Relaxed crystal structures

CsRbPtP2 (Cmcm), relaxed in r2SCAN+rVV10:
{"group": "Cmcm", "cell": {"a": 6.777, "b": 13.847, "c": 6.219}, "sites": [["Cs", "4c", 0, 0.4071, 0.25], ["Rb", "4c", 0, 0.7879, 0.25], ["Pt", "4a", 0, 0, 0], ["P", "8g", 0.1611, 0.1059, 0.25]]}

CsRbPdP2 (Cmcm), relaxed in r2SCAN+rVV10:
{"group": "Cmcm", "cell": {"a": 6.473, "b": 15.427, "c": 6.019}, "sites": [["Rb", "4c", 0, 0.4263, 0.25], ["Cs", "4c", 0, 0.7875, 0.25], ["Pd", "4a", 0, 0, 0], ["P", "8g", 0.1672, 0.0998, 0.25]]}

CsRbPtP2 (Cmcm), relaxed in r2SCAN+rVV10:
{"group": "Cmcm", "cell": {"a": 6.42, "b": 15.271, "c": 6.119}, "sites": [["Rb", "4c", 0, 0.4266, 0.25], ["Cs", "4c", 0, 0.7892, 0.25], ["Pt", "4a", 0, 0, 0], ["P", "8g", 0.1697, 0.0984, 0.25]]}

RbKPdP2 (Cmcm), relaxed in r2SCAN:
{"group": "Cmcm", "cell": {"a": 6.623, "b": 13.623, "c": 6.01}, "sites": [["Rb", "4c", 0, 0.409, 0.25], ["K", "4c", 0, 0.7891, 0.25], ["Pd", "4a", 0, 0, 0], ["P", "8g", 0.1636, 0.113, 0.25]]}

RbKNiP2 (Cmcm), relaxed in r2SCAN:
{"group": "Cmcm", "cell": {"a": 6.672, "b": 13.272, "c": 5.689}, "sites": [["Rb", "4c", 0, 0.404, 0.25], ["K", "4c", 0, 0.7882, 0.25], ["Ni", "4a", 0, 0, 0], ["P", "8g", 0.1631, 0.1009, 0.25]]}

RbNaPdP2 (Cmcm), relaxed in r2SCAN:
{"group": "Cmcm", "cell": {"a": 6.497, "b": 12.466, "c": 5.908}, "sites": [["Rb", "4c", 0, 0.401, 0.25], ["Na", "4c", 0, 0.7902, 0.25], ["Pd", "4a", 0, 0, 0], ["P", "8g", 0.1669, 0.1249, 0.25]]}

RbPdTlP2 (Cmcm), relaxed in r2SCAN:
{"group": "Cmcm", "cell": {"a": 6.68, "b": 12.677, "c": 6.32}, "sites": [["Rb", "4c", 0, 0.3987, 0.25], ["Tl", "4c", 0, 0.796, 0.25], ["Pd", "4a", 0, 0, 0], ["P", "8g", 0.1615, 0.1165, 0.25]]}

Rb3PdP (Cmcm), relaxed in r2SCAN+rVV10:
{"group": "Cmcm", "cell": {"a": 9.953, "b": 13.079, "c": 5.558}, "sites": [["Rb", "4c", 0, 0.722, 0.25], ["Rb", "8g", 0.2628, 0.8924, 0.25], ["Pd", "4a", 0, 0, 0], ["P", "4c", 0, 0.1479, 0.25]]}

RbKPtP2 (Cmcm), relaxed in r2SCAN+rVV10:
{"group": "Cmcm", "cell": {"a": 6.483, "b": 13.509, "c": 6.049}, "sites": [["Rb", "4c", 0, 0.4096, 0.25], ["K", "4c", 0, 0.7901, 0.25], ["Pt", "4a", 0, 0, 0], ["P", "8g", 0.1685, 0.112, 0.25]]}
